Relaxed structures from a DFT study of interstitial H at the 1/2⟨110⟩ edge dislocation in Cu (Fm-3m)

They can include metastable forms and reference structures, such as a clean host or a free molecule. Learned potentials proposed many of the starting structures, and made any amorphous part.

The defect in the dipole's cell (Cu744H), relaxed in PBEsol with the first 504 atoms held:
745
Lattice="39.2928 0 0 0.0652 24.6673 2.1821 0 0 8.7284" pbc="T T T"
Cu 5.089 1.185 0.643
Cu 7.713 1.241 0.63
Cu 12.999 1.242 0.629
Cu 15.63 1.194 0.639
Cu 10.354 1.254 0.627
Cu 18.799 7.198 0.646
Cu 33.928 0.782 0.716
Cu 36.534 0.855 0.705
Cu 39.145 0.963 0.687
Cu 2.47 1.083 0.664
Cu 4.413 7.314 0.707
Cu 16.393 7.328 0.745
Cu 6.801 7.376 0.841
Cu 14.007 7.36 0.882
Cu 9.194 7.347 0.952
Cu 11.606 7.337 0.968
Cu 11.69 3.262 1.247
Cu 1.09 3.043 1.344
Cu 3.714 3.163 1.313
Cu 6.355 3.248 1.277
Cu 14.358 3.248 1.267
Cu 17.007 3.177 1.303
Cu 9.016 3.266 1.251
Cu 25.071 9.005 1.345
Cu 27.552 8.967 1.328
Cu 30.038 8.955 1.322
Cu 32.524 8.962 1.328
Cu 35.009 8.998 1.342
Cu 32.599 2.797 1.386
Cu 35.184 2.846 1.381
Cu 37.776 2.931 1.367
Cu 22.6 9.085 1.366
Cu 37.483 9.075 1.36
Cu 0.648 9.191 1.385
Cu 20.147 9.207 1.397
Cu 3.089 9.328 1.43
Cu 17.708 9.346 1.448
Cu 34.923 15.206 1.37
Cu 37.361 15.303 1.44
Cu 5.526 9.432 1.498
Cu 15.269 9.433 1.52
Cu 0.508 15.44 1.487
Cu 2.964 15.559 1.514
Cu 5.437 15.64 1.531
Cu 15.375 15.643 1.532
Cu 7.921 15.679 1.546
Cu 12.893 15.679 1.548
Cu 10.399 9.442 1.607
Cu 12.832 9.444 1.587
Cu 7.966 9.455 1.571
Cu 10.407 15.689 1.554
Cu 10.356 5.27 1.825
Cu 13.034 5.269 1.841
Cu 4.961 5.233 1.935
Cu 15.742 5.24 1.909
Cu 7.671 5.276 1.856
Cu 21.044 5.02 2.031
Cu 38.989 5.01 2.039
Cu 2.3 5.124 2.001
Cu 18.425 5.138 1.986
Cu 28.745 4.833 2.072
Cu 31.298 4.831 2.073
Cu 33.853 4.858 2.071
Cu 36.414 4.918 2.061
Cu 31.277 11.031 2.054
Cu 33.744 11.046 2.075
Cu 36.209 11.102 2.103
Cu 38.665 11.208 2.132
Cu 1.818 11.341 2.164
Cu 18.982 11.357 2.171
Cu 4.266 11.46 2.203
Cu 6.72 11.522 2.248
Cu 16.533 11.468 2.212
Cu 36.041 17.319 2.158
Cu 38.456 17.451 2.243
Cu 35.344 23.451 2.234
Cu 37.963 23.549 2.213
Cu 1.288 23.669 2.191
Cu 3.9 23.779 2.171
Cu 6.506 23.856 2.16
Cu 9.114 23.892 2.158
Cu 11.727 23.894 2.159
Cu 14.338 23.862 2.16
Cu 9.175 11.532 2.286
Cu 11.625 11.528 2.291
Cu 14.078 11.518 2.26
Cu 1.626 17.575 2.27
Cu 4.123 17.67 2.273
Cu 6.636 17.729 2.274
Cu 14.188 17.732 2.275
Cu 9.154 17.755 2.276
Cu 11.671 17.755 2.277
Cu 3.779 1.138 2.835
Cu 6.399 1.22 2.817
Cu 14.316 1.224 2.814
Cu 9.031 1.251 2.81
Cu 11.678 1.251 2.809
Cu 24.998 6.94 2.784
Cu 27.512 6.899 2.781
Cu 30.03 6.886 2.78
Cu 32.547 6.896 2.782
Cu 35.064 6.934 2.784
Cu 22.495 7.017 2.787
Cu 37.572 7.008 2.784
Cu 0.765 7.115 2.794
Cu 20.02 7.13 2.805
Cu 3.209 7.248 2.841
Cu 32.5 13.112 2.784
Cu 34.956 13.138 2.828
Cu 35.231 0.814 2.894
Cu 37.838 0.906 2.879
Cu 1.16 1.023 2.858
Cu 17.591 7.269 2.869
Cu 37.408 13.226 2.871
Cu 0.561 13.357 2.907
Cu 3.01 13.484 2.937
Cu 5.608 7.36 2.953
Cu 15.2 7.36 2.996
Cu 5.47 13.57 2.965
Cu 7.936 13.607 2.993
Cu 10.403 13.612 3.007
Cu 12.869 13.604 2.997
Cu 15.334 13.572 2.97
Cu 0.148 19.567 3.039
Cu 2.738 19.674 3.008
Cu 5.306 19.753 2.991
Cu 7.864 19.8 2.985
Cu 10.417 19.815 2.985
Cu 12.971 19.803 2.987
Cu 12.81 7.347 3.118
Cu 7.995 7.365 3.088
Cu 36.807 19.45 3.092
Cu 10.399 7.336 3.155
Cu 7.683 3.263 3.444
Cu 10.353 3.264 3.428
Cu 13.026 3.259 3.437
Cu 39.077 2.984 3.539
Cu 2.4 3.104 3.512
Cu 18.324 3.12 3.504
Cu 5.032 3.214 3.477
Cu 15.685 3.222 3.467
Cu 23.833 9.04 3.537
Cu 26.311 8.982 3.518
Cu 28.795 8.958 3.506
Cu 31.281 8.956 3.506
Cu 33.767 8.975 3.517
Cu 36.248 9.031 3.533
Cu 33.703 15.189 3.514
Cu 31.308 2.786 3.568
Cu 33.891 2.817 3.567
Cu 36.479 2.884 3.558
Cu 21.371 9.142 3.562
Cu 38.715 9.129 3.553
Cu 1.87 9.259 3.587
Cu 18.926 9.278 3.602
Cu 4.307 9.389 3.643
Cu 36.143 15.245 3.589
Cu 38.58 15.371 3.648
Cu 14.05 9.445 3.74
Cu 16.489 9.4 3.664
Cu 6.747 9.452 3.719
Cu 1.733 15.503 3.684
Cu 4.199 15.605 3.705
Cu 6.678 15.664 3.721
Cu 9.164 15.687 3.733
Cu 11.65 15.686 3.735
Cu 14.135 15.665 3.723
Cu 38.032 21.527 3.731
Cu 1.356 21.648 3.703
Cu 3.956 21.751 3.683
Cu 6.545 21.821 3.673
Cu 14.296 21.827 3.674
Cu 9.128 21.856 3.671
Cu 11.711 21.858 3.672
Cu 9.183 9.448 3.778
Cu 11.615 9.441 3.786
Cu 35.399 21.422 3.766
Cu 9.018 5.274 4.016
Cu 11.693 5.269 4.009
Cu 17.093 5.196 4.133
Cu 6.315 5.265 4.074
Cu 14.385 5.262 4.051
Cu 35.132 4.884 4.25
Cu 22.338 4.968 4.228
Cu 37.699 4.961 4.234
Cu 0.993 5.065 4.204
Cu 19.741 5.077 4.194
Cu 3.622 5.183 4.154
Cu 30.044 11.031 4.232
Cu 32.511 11.035 4.245
Cu 27.468 4.844 4.253
Cu 30.021 4.828 4.255
Cu 32.575 4.841 4.255
Cu 34.978 11.068 4.271
Cu 37.438 11.149 4.3
Cu 0.595 11.273 4.329
Cu 34.846 17.277 4.274
Cu 5.203 23.822 4.347
Cu 7.809 23.879 4.34
Cu 10.42 23.897 4.341
Cu 13.033 23.882 4.341
Cu 3.041 11.406 4.365
Cu 17.758 11.419 4.373
Cu 5.492 11.499 4.407
Cu 15.305 11.501 4.418
Cu 37.243 17.382 4.391
Cu 0.389 17.517 4.444
Cu 36.653 23.495 4.406
Cu 39.272 23.609 4.384
Cu 2.595 23.727 4.363
Cu 7.948 11.531 4.452
Cu 10.4 11.53 4.475
Cu 12.851 11.526 4.461
Cu 2.872 17.626 4.455
Cu 5.379 17.704 4.455
Cu 7.895 17.745 4.457
Cu 12.93 17.747 4.459
Cu 10.413 17.758 4.459
Cu 2.47 1.083 5.029
Cu 5.089 1.185 5.007
Cu 7.713 1.241 4.994
Cu 12.999 1.242 4.993
Cu 15.63 1.194 5.003
Cu 10.354 1.254 4.991
Cu 26.254 6.915 4.964
Cu 28.771 6.889 4.962
Cu 31.288 6.888 4.963
Cu 33.806 6.911 4.966
Cu 23.744 6.974 4.967
Cu 36.32 6.966 4.966
Cu 21.253 7.069 4.975
Cu 38.819 7.058 4.969
Cu 1.993 7.179 4.992
Cu 18.799 7.198 5.011
Cu 33.728 13.119 4.987
Cu 36.183 13.174 5.033
Cu 33.928 0.782 5.08
Cu 36.534 0.855 5.07
Cu 39.145 0.963 5.051
Cu 4.413 7.314 5.071
Cu 16.393 7.328 5.109
Cu 38.631 13.289 5.072
Cu 1.784 13.423 5.105
Cu 4.239 13.533 5.133
Cu 16.565 13.54 5.136
Cu 6.801 7.376 5.206
Cu 14.007 7.36 5.246
Cu 6.703 13.594 5.162
Cu 9.17 13.612 5.185
Cu 11.636 13.61 5.187
Cu 14.101 13.593 5.167
Cu 38.132 19.508 5.243
Cu 1.447 19.623 5.204
Cu 4.023 19.717 5.18
Cu 6.586 19.781 5.169
Cu 9.141 19.811 5.166
Cu 11.694 19.812 5.167
Cu 14.249 19.785 5.171
Cu 9.194 7.347 5.316
Cu 11.606 7.337 5.332
Cu 35.464 19.403 5.313
Cu 6.355 3.248 5.641
Cu 14.358 3.248 5.632
Cu 9.016 3.266 5.615
Cu 11.69 3.262 5.612
Cu 35.184 2.846 5.746
Cu 37.776 2.931 5.731
Cu 1.09 3.043 5.708
Cu 3.714 3.163 5.677
Cu 17.007 3.177 5.668
Cu 25.071 9.005 5.709
Cu 27.552 8.967 5.693
Cu 30.038 8.955 5.686
Cu 32.524 8.962 5.692
Cu 35.009 8.998 5.707
Cu 22.6 9.085 5.73
Cu 37.483 9.075 5.724
Cu 34.923 15.206 5.734
Cu 32.599 2.797 5.75
Cu 0.648 9.191 5.75
Cu 20.147 9.207 5.761
Cu 3.089 9.328 5.794
Cu 17.708 9.346 5.812
Cu 37.361 15.303 5.804
Cu 5.526 9.432 5.862
Cu 15.269 9.433 5.884
Cu 7.966 9.455 5.936
Cu 0.508 15.44 5.851
Cu 2.964 15.559 5.878
Cu 5.437 15.64 5.896
Cu 15.375 15.643 5.896
Cu 7.921 15.679 5.91
Cu 10.407 15.689 5.918
Cu 12.893 15.679 5.912
Cu 36.717 21.469 5.93
Cu 39.343 21.589 5.898
Cu 2.658 21.703 5.874
Cu 5.251 21.791 5.859
Cu 7.837 21.843 5.854
Cu 13.003 21.847 5.855
Cu 10.42 21.861 5.854
Cu 10.399 9.442 5.971
Cu 12.832 9.444 5.951
Cu 7.671 5.276 6.22
Cu 10.356 5.27 6.189
Cu 13.034 5.268 6.205
Cu 18.425 5.138 6.35
Cu 4.961 5.233 6.299
Cu 15.742 5.24 6.273
Cu 28.745 4.833 6.436
Cu 31.298 4.831 6.437
Cu 33.853 4.858 6.435
Cu 36.414 4.918 6.425
Cu 21.044 5.02 6.395
Cu 38.989 5.01 6.403
Cu 2.3 5.124 6.365
Cu 31.277 11.031 6.418
Cu 33.744 11.046 6.439
Cu 36.209 11.102 6.468
Cu 38.665 11.208 6.496
Cu 1.818 11.341 6.528
Cu 18.982 11.357 6.535
Cu 36.041 17.319 6.522
Cu 3.9 23.779 6.536
Cu 6.506 23.856 6.524
Cu 9.114 23.892 6.523
Cu 11.727 23.894 6.523
Cu 14.338 23.862 6.525
Cu 4.266 11.46 6.567
Cu 6.72 11.522 6.612
Cu 9.175 11.532 6.65
Cu 14.078 11.518 6.624
Cu 16.533 11.468 6.577
Cu 38.456 17.451 6.607
Cu 1.626 17.575 6.634
Cu 4.123 17.67 6.637
Cu 6.636 17.729 6.638
Cu 14.188 17.732 6.639
Cu 9.154 17.755 6.641
Cu 11.671 17.755 6.642
Cu 35.344 23.451 6.598
Cu 37.963 23.549 6.577
Cu 1.288 23.669 6.555
Cu 11.625 11.528 6.655
Cu 24.998 6.94 7.148
Cu 27.512 6.899 7.145
Cu 30.03 6.886 7.144
Cu 32.547 6.896 7.146
Cu 35.064 6.934 7.148
Cu 37.572 7.008 7.148
Cu 32.5 13.112 7.148
Cu 37.838 0.906 7.243
Cu 1.16 1.023 7.222
Cu 3.779 1.138 7.199
Cu 6.399 1.22 7.181
Cu 14.316 1.224 7.178
Cu 9.031 1.251 7.173
Cu 11.678 1.251 7.173
Cu 22.495 7.017 7.151
Cu 0.765 7.115 7.157
Cu 20.02 7.13 7.168
Cu 3.209 7.248 7.204
Cu 17.591 7.269 7.233
Cu 34.956 13.138 7.192
Cu 37.408 13.226 7.235
Cu 35.231 0.814 7.258
Cu 5.608 7.36 7.316
Cu 0.561 13.357 7.271
Cu 3.01 13.484 7.302
Cu 5.47 13.57 7.33
Cu 15.334 13.572 7.334
Cu 7.864 19.8 7.349
Cu 10.417 19.815 7.349
Cu 15.2 7.36 7.36
Cu 7.936 13.607 7.357
Cu 10.403 13.612 7.371
Cu 12.869 13.604 7.362
Cu 0.148 19.567 7.403
Cu 2.738 19.674 7.372
Cu 5.306 19.753 7.355
Cu 12.971 19.803 7.351
Cu 10.399 7.336 7.519
Cu 12.809 7.347 7.482
Cu 7.995 7.365 7.452
Cu 36.807 19.45 7.456
Cu 5.032 3.214 7.841
Cu 15.685 3.222 7.83
Cu 7.683 3.263 7.808
Cu 10.353 3.264 7.792
Cu 13.026 3.259 7.801
Cu 31.308 2.786 7.932
Cu 33.891 2.817 7.931
Cu 36.479 2.884 7.921
Cu 39.077 2.984 7.902
Cu 2.4 3.104 7.875
Cu 18.324 3.12 7.868
Cu 23.833 9.04 7.901
Cu 26.311 8.982 7.882
Cu 28.795 8.958 7.869
Cu 31.281 8.956 7.869
Cu 33.767 8.975 7.881
Cu 36.248 9.031 7.896
Cu 21.371 9.142 7.926
Cu 38.715 9.129 7.917
Cu 33.703 15.189 7.878
Cu 1.87 9.259 7.951
Cu 18.926 9.278 7.965
Cu 4.307 9.389 8.007
Cu 16.489 9.4 8.028
Cu 36.143 15.245 7.954
Cu 38.58 15.371 8.013
Cu 1.733 15.503 8.049
Cu 3.956 21.751 8.048
Cu 6.545 21.821 8.037
Cu 14.296 21.827 8.038
Cu 9.128 21.856 8.036
Cu 11.711 21.858 8.036
Cu 9.183 9.448 8.142
Cu 14.05 9.445 8.104
Cu 6.747 9.452 8.083
Cu 4.199 15.605 8.07
Cu 6.678 15.664 8.086
Cu 9.164 15.687 8.098
Cu 11.65 15.686 8.099
Cu 14.135 15.665 8.088
Cu 35.399 21.422 8.13
Cu 38.032 21.527 8.095
Cu 1.356 21.648 8.067
Cu 11.615 9.441 8.15
Cu 6.315 5.265 8.438
Cu 9.018 5.274 8.38
Cu 11.693 5.269 8.373
Cu 14.385 5.262 8.414
Cu 3.622 5.183 8.518
Cu 17.093 5.196 8.497
Cu 27.468 4.844 8.616
Cu 30.021 4.828 8.618
Cu 32.575 4.841 8.619
Cu 35.132 4.884 8.613
Cu 22.338 4.968 8.592
Cu 37.699 4.961 8.597
Cu 0.993 5.065 8.568
Cu 19.741 5.077 8.558
Cu 30.044 11.031 8.596
Cu 32.511 11.035 8.608
Cu 34.978 11.068 8.635
Cu 34.846 17.277 8.638
Cu 37.438 11.149 8.663
Cu 0.595 11.273 8.693
Cu 3.041 11.406 8.729
Cu 17.758 11.419 8.737
Cu 39.272 23.609 8.749
Cu 2.595 23.727 8.727
Cu 5.203 23.822 8.711
Cu 7.809 23.879 8.705
Cu 10.42 23.897 8.706
Cu 13.033 23.882 8.706
Cu 5.492 11.499 8.771
Cu 7.948 11.531 8.816
Cu 10.4 11.53 8.839
Cu 12.851 11.526 8.825
Cu 15.305 11.501 8.782
Cu 37.243 17.382 8.756
Cu 0.389 17.517 8.809
Cu 2.872 17.626 8.82
Cu 5.379 17.704 8.82
Cu 7.895 17.745 8.822
Cu 12.93 17.747 8.823
Cu 10.413 17.758 8.824
Cu 36.653 23.495 8.771
Cu 26.254 6.915 9.328
Cu 28.771 6.889 9.326
Cu 31.288 6.888 9.327
Cu 33.806 6.911 9.329
Cu 23.744 6.974 9.331
Cu 36.32 6.966 9.33
Cu 21.253 7.069 9.338
Cu 38.819 7.058 9.332
Cu 1.993 7.179 9.356
Cu 33.728 13.119 9.352
Cu 36.183 13.174 9.398
Cu 38.631 13.289 9.437
Cu 1.784 13.423 9.47
Cu 4.239 13.533 9.498
Cu 16.565 13.54 9.501
Cu 6.703 13.594 9.527
Cu 9.17 13.612 9.549
Cu 14.101 13.593 9.532
Cu 4.023 19.717 9.545
Cu 6.586 19.781 9.534
Cu 9.141 19.811 9.531
Cu 11.694 19.812 9.532
Cu 14.249 19.785 9.536
Cu 11.636 13.61 9.552
Cu 38.132 19.508 9.608
Cu 1.447 19.623 9.568
Cu 35.464 19.403 9.677
Cu 2.658 21.703 10.239
Cu 5.251 21.791 10.224
Cu 7.837 21.843 10.218
Cu 13.003 21.847 10.22
Cu 10.42 21.861 10.219
Cu 36.717 21.469 10.295
Cu 39.343 21.589 10.263
Cu 26.096 0.788 0.71
Cu 28.707 0.754 0.714
Cu 31.321 0.751 0.717
Cu 23.488 0.863 0.699
Cu 20.873 0.975 0.681
Cu 18.252 1.097 0.659
Cu 19.638 3.057 1.338
Cu 27.432 2.801 1.383
Cu 30.016 2.784 1.385
Cu 22.25 2.941 1.362
Cu 24.846 2.852 1.377
Cu 25.179 15.207 1.358
Cu 22.736 15.299 1.431
Cu 20.3 15.45 1.479
Cu 17.846 15.567 1.509
Cu 28.845 17.307 1.908
Cu 31.258 17.297 1.921
Cu 26.443 17.269 1.988
Cu 33.653 17.267 2.023
Cu 23.625 4.925 2.056
Cu 26.189 4.863 2.068
Cu 28.811 11.034 2.053
Cu 23.883 11.109 2.106
Cu 26.346 11.054 2.074
Cu 21.428 11.218 2.136
Cu 24.053 17.303 2.133
Cu 21.642 17.458 2.231
Cu 27.436 23.406 2.242
Cu 30.082 23.393 2.25
Cu 32.722 23.402 2.249
Cu 24.805 23.451 2.226
Cu 22.182 23.56 2.206
Cu 19.56 23.683 2.186
Cu 16.946 23.791 2.169
Cu 19.184 17.584 2.261
Cu 16.695 17.677 2.27
Cu 16.94 1.152 2.83
Cu 25.143 13.144 2.824
Cu 27.598 13.118 2.78
Cu 30.048 13.114 2.764
Cu 24.792 0.821 2.888
Cu 27.4 0.767 2.894
Cu 30.017 0.752 2.899
Cu 32.627 0.763 2.9
Cu 22.183 0.915 2.872
Cu 19.561 1.039 2.853
Cu 22.689 13.229 2.87
Cu 20.242 13.367 2.905
Cu 17.794 13.494 2.938
Cu 23.193 19.432 3.03
Cu 20.657 19.58 3.031
Cu 18.088 19.685 3.006
Cu 15.526 19.761 2.992
Cu 26.187 19.365 3.186
Cu 28.773 19.38 3.231
Cu 31.422 19.369 3.226
Cu 34.113 19.374 3.171
Cu 20.947 2.996 3.533
Cu 26.401 15.197 3.501
Cu 28.833 15.206 3.454
Cu 31.266 15.195 3.459
Cu 26.14 2.823 3.563
Cu 28.724 2.788 3.566
Cu 23.549 2.893 3.553
Cu 23.958 15.243 3.58
Cu 21.519 15.373 3.64
Cu 19.076 15.514 3.678
Cu 16.612 15.611 3.703
Cu 22.085 21.546 3.728
Cu 19.475 21.665 3.7
Cu 16.881 21.763 3.683
H 24.671 19.762 3.775
Cu 24.751 21.446 3.756
Cu 27.442 21.406 3.808
Cu 30.095 21.388 3.815
Cu 32.754 21.38 3.8
Cu 27.64 17.305 4.123
Cu 30.053 17.306 4.085
Cu 32.459 17.28 4.145
Cu 24.909 4.889 4.246
Cu 27.578 11.041 4.244
Cu 25.25 17.267 4.247
Cu 25.114 11.075 4.272
Cu 22.654 11.157 4.304
Cu 20.204 11.287 4.335
Cu 15.641 23.833 4.346
Cu 22.85 17.37 4.38
Cu 20.421 17.527 4.435
Cu 17.945 17.637 4.449
Cu 26.119 23.425 4.419
Cu 28.767 23.406 4.432
Cu 31.407 23.397 4.433
Cu 34.036 23.421 4.425
Cu 23.493 23.5 4.4
Cu 20.865 23.626 4.379
Cu 18.25 23.743 4.36
Cu 15.443 17.709 4.454
Cu 28.823 13.118 4.95
Cu 20.872 0.975 5.046
Cu 18.251 1.097 5.024
Cu 26.371 13.129 4.982
Cu 31.274 13.111 4.951
Cu 23.915 13.179 5.031
Cu 26.095 0.787 5.073
Cu 28.71 0.756 5.08
Cu 31.323 0.753 5.083
Cu 23.488 0.862 5.062
Cu 21.465 13.295 5.07
Cu 19.02 13.436 5.104
Cu 21.987 19.514 5.249
Cu 19.379 19.637 5.201
Cu 16.806 19.728 5.179
Cu 24.736 19.389 5.409
Cu 27.448 19.384 5.423
Cu 30.093 19.375 5.418
Cu 32.763 19.366 5.387
Cu 30.05 15.202 5.631
Cu 27.432 2.8 5.747
Cu 30.017 2.785 5.75
Cu 22.251 2.939 5.726
Cu 24.846 2.85 5.742
Cu 19.638 3.058 5.702
Cu 25.178 15.212 5.725
Cu 27.616 15.206 5.654
Cu 32.483 15.189 5.663
Cu 22.737 15.299 5.798
Cu 20.301 15.45 5.843
Cu 17.846 15.568 5.873
Cu 23.419 21.477 5.935
Cu 20.787 21.601 5.892
Cu 18.179 21.717 5.873
Cu 15.588 21.8 5.86
Cu 26.101 21.411 5.98
Cu 28.766 21.394 5.996
Cu 31.424 21.382 5.994
Cu 34.079 21.392 5.967
Cu 28.845 17.306 6.273
Cu 31.259 17.296 6.285
Cu 23.625 4.925 6.42
Cu 26.189 4.862 6.432
Cu 28.811 11.035 6.417
Cu 26.346 11.055 6.439
Cu 26.438 17.298 6.356
Cu 33.654 17.267 6.387
Cu 23.883 11.11 6.471
Cu 21.428 11.218 6.501
Cu 24.048 17.306 6.507
Cu 16.945 23.792 6.534
Cu 21.644 17.457 6.598
Cu 19.187 17.585 6.626
Cu 16.696 17.677 6.634
Cu 27.444 23.413 6.608
Cu 30.088 23.398 6.617
Cu 32.724 23.403 6.613
Cu 24.805 23.455 6.589
Cu 22.179 23.561 6.569
Cu 19.558 23.683 6.552
Cu 27.597 13.121 7.144
Cu 30.049 13.113 7.127
Cu 22.183 0.914 7.237
Cu 19.563 1.037 7.217
Cu 16.941 1.151 7.195
Cu 25.142 13.147 7.189
Cu 22.689 13.23 7.235
Cu 30.016 0.749 7.262
Cu 24.792 0.816 7.254
Cu 27.4 0.764 7.259
Cu 32.627 0.763 7.265
Cu 20.243 13.369 7.269
Cu 17.793 13.493 7.302
Cu 20.677 19.577 7.396
Cu 18.09 19.685 7.368
Cu 15.526 19.761 7.356
Cu 34.113 19.375 7.535
Cu 23.329 19.451 7.465
Cu 26.074 19.388 7.574
Cu 28.764 19.375 7.602
Cu 31.424 19.369 7.589
Cu 28.835 15.2 7.817
Cu 31.267 15.196 7.823
Cu 26.14 2.821 7.927
Cu 28.723 2.787 7.93
Cu 23.55 2.891 7.917
Cu 20.947 2.996 7.897
Cu 23.957 15.246 7.948
Cu 26.399 15.204 7.865
Cu 21.52 15.377 8.005
Cu 19.075 15.512 8.041
Cu 16.883 21.762 8.047
Cu 16.612 15.611 8.067
Cu 24.749 21.422 8.125
Cu 22.099 21.537 8.084
Cu 19.482 21.66 8.063
Cu 27.428 21.391 8.163
Cu 30.092 21.384 8.18
Cu 32.753 21.381 8.165
Cu 30.052 17.305 8.449
Cu 27.642 17.293 8.481
Cu 32.459 17.28 8.509
Cu 24.909 4.889 8.609
Cu 27.579 11.041 8.607
Cu 25.114 11.075 8.636
Cu 25.249 17.285 8.614
Cu 22.653 11.157 8.668
Cu 20.204 11.286 8.699
Cu 22.854 17.382 8.744
Cu 20.87 23.62 8.743
Cu 18.252 23.74 8.724
Cu 15.642 23.832 8.71
Cu 20.418 17.524 8.796
Cu 17.943 17.635 8.813
Cu 15.442 17.708 8.818
Cu 26.119 23.423 8.777
Cu 28.761 23.398 8.795
Cu 31.407 23.395 8.798
Cu 34.036 23.421 8.79
Cu 23.493 23.502 8.758
Cu 26.371 13.126 9.345
Cu 28.824 13.114 9.313
Cu 31.274 13.111 9.316
Cu 23.914 13.178 9.395
Cu 21.465 13.295 9.434
Cu 19.02 13.436 9.468
Cu 16.806 19.727 9.543
Cu 21.972 19.516 9.58
Cu 19.374 19.634 9.56
Cu 24.686 19.404 9.689
Cu 27.426 19.372 9.755
Cu 30.094 19.373 9.779
Cu 32.763 19.366 9.752
Cu 27.621 15.195 10.015
Cu 30.051 15.201 9.996
Cu 32.483 15.189 10.027
Cu 18.18 21.715 10.236
Cu 15.588 21.8 10.223
Cu 26.092 21.397 10.314
Cu 34.079 21.392 10.331
Cu 23.411 21.478 10.271
Cu 20.786 21.6 10.256
Cu 28.755 21.384 10.356
Cu 31.422 21.38 10.357
